Relaxed structures: I4/mmm K2HgO2(001) on P63/mmc WSe2(0001)

3 cells of K2HgO2(001) on 5 of WSe2(0001), with [1-10] along [1-100]; the film is strained by +4.8% and +0.8% in the plane and −0.8% along its normal. The learned potential PET-MAD placed the film on the substrate, for up to three pairs of terminations. DFT then relaxed up to 6 Å on each side of the interface, with the rest of the substrate held and the rest of the film rigid, and the same atoms of each slab alone.

The interface (9 Hg, 18 K, 18 O, 40 Se and 20 W atoms), relaxed in r2SCAN+rVV10:
105
Lattice="0 5.7146 0 -8.2483 -2.8573 0 0 0 60.48" pbc="T T F"
Se -6.592 -1.912 7.84
Se -8.242 0.946 7.84
Se -4.942 0.946 7.84
Se -1.643 0.946 7.84
Se -3.293 3.803 7.84
W -8.245 -0.959 9.503
W -4.945 -0.959 9.503
W -6.595 1.898 9.503
W -3.296 1.898 9.503
W -1.646 4.755 9.503
Se -6.595 -1.912 11.164
Se -8.245 0.945 11.164
Se -4.945 0.945 11.164
Se -1.646 0.945 11.164
Se -3.296 3.802 11.164
Se -4.949 -0.952 14.48
Se -6.599 1.905 14.48
Se -3.299 1.905 14.48
Se 0 1.905 14.48
Se -1.65 4.762 14.48
W -6.599 -1.905 16.146
W -4.949 0.952 16.146
W -1.65 0.952 16.146
W -3.299 3.81 16.146
W 0 3.81 16.146
Se -4.949 -0.952 17.812
Se -6.599 1.905 17.812
Se -3.299 1.905 17.812
Se 0 1.905 17.812
Se -1.65 4.762 17.812
Se -6.599 -1.905 21.021
Se -4.949 0.952 21.021
Se -1.65 0.952 21.021
Se -3.299 3.81 21.021
Se 0 3.81 21.021
W -4.949 -0.952 22.688
W -6.599 1.905 22.688
W -3.299 1.905 22.688
W 0 1.905 22.688
W -1.65 4.762 22.688
Se -6.599 -1.905 24.354
Se -4.949 0.952 24.354
Se -1.65 0.952 24.354
Se -3.299 3.81 24.354
Se 0 3.81 24.354
Se -4.965 -0.923 27.656
Se -6.612 1.934 27.657
Se -3.314 1.935 27.654
Se -0.013 1.935 27.655
Se -1.663 4.793 27.654
W -6.613 -1.875 29.324
W -4.962 0.982 29.323
W -1.664 0.985 29.32
W -3.314 3.841 29.321
W -0.015 3.84 29.322
Se -4.962 -0.926 30.99
Se -6.613 1.927 30.988
Se -3.309 1.941 30.987
Se -0.018 1.934 30.99
Se -1.667 4.8 30.985
K -6.808 -2.284 34.087
K -4.062 0.545 34.099
K -1.309 3.386 34.103
O -1.309 0.545 34.425
O -6.808 0.552 34.424
O -4.061 3.405 34.424
Hg -6.81 0.55 36.392
Hg -1.311 0.543 36.393
Hg -4.062 3.403 36.392
O -6.812 0.547 38.361
O -1.313 0.542 38.362
O -4.063 3.402 38.361
K -6.812 -2.312 38.718
K -4.062 0.545 38.718
K -1.313 3.403 38.718
K -6.813 0.545 40.961
K -1.314 0.545 40.961
K -4.063 3.403 40.961
O -6.811 -2.314 41.323
O -4.062 0.543 41.323
O -1.313 3.4 41.323
Hg -6.813 -2.314 43.309
Hg -4.064 0.543 43.309
Hg -1.314 3.4 43.309
O -6.812 -2.314 45.296
O -4.063 0.543 45.296
O -1.313 3.401 45.296
K -6.812 0.545 45.656
K -1.313 0.545 45.656
K -4.062 3.403 45.656
K -6.813 -2.312 47.899
K -4.063 0.545 47.899
K -1.314 3.403 47.899
O -6.817 0.54 48.252
O -1.318 0.54 48.252
O -4.067 3.398 48.252
Hg -6.808 0.547 50.223
Hg -1.31 0.547 50.223
Hg -4.059 3.404 50.223
O -6.805 0.548 52.197
O -1.306 0.548 52.197
O -4.055 3.406 52.197
K -6.806 -2.307 52.577
K -4.056 0.55 52.577
K -1.307 3.408 52.577

The strained slab of I4/mmm K2HgO2(001) alone (9 Hg, 18 K and 18 O atoms), relaxed in r2SCAN+rVV10:
45
Lattice="0 5.7146 0 -8.2483 -2.8573 0 0 0 32" pbc="T T F"
K -6.809 -2.307 6.762
K -4.059 0.55 6.762
K -1.31 3.408 6.762
O -6.808 0.55 7.112
O -1.309 0.55 7.112
O -4.059 3.407 7.112
Hg -6.811 0.547 9.081
Hg -1.312 0.547 9.081
Hg -4.061 3.404 9.081
O -6.813 0.544 11.048
O -1.315 0.544 11.048
O -4.064 3.401 11.048
K -6.813 -2.312 11.41
K -4.063 0.546 11.41
K -1.314 3.403 11.41
K -6.814 0.546 13.653
K -1.315 0.546 13.653
K -4.064 3.403 13.653
O -6.812 -2.314 14.015
O -4.063 0.543 14.015
O -1.314 3.401 14.015
Hg -6.814 -2.314 16.001
Hg -4.064 0.543 16.001
Hg -1.315 3.4 16.001
O -6.813 -2.314 17.988
O -4.064 0.544 17.988
O -1.314 3.401 17.988
K -6.813 0.546 18.348
K -1.314 0.546 18.348
K -4.063 3.403 18.348
K -6.814 -2.312 20.591
K -4.064 0.546 20.591
K -1.315 3.403 20.591
O -6.818 0.541 20.944
O -1.319 0.541 20.944
O -4.068 3.398 20.944
Hg -6.809 0.547 22.915
Hg -1.31 0.547 22.915
Hg -4.06 3.405 22.915
O -6.806 0.549 24.889
O -1.307 0.549 24.889
O -4.056 3.406 24.889
K -6.807 -2.307 25.269
K -4.057 0.551 25.269
K -1.308 3.408 25.269
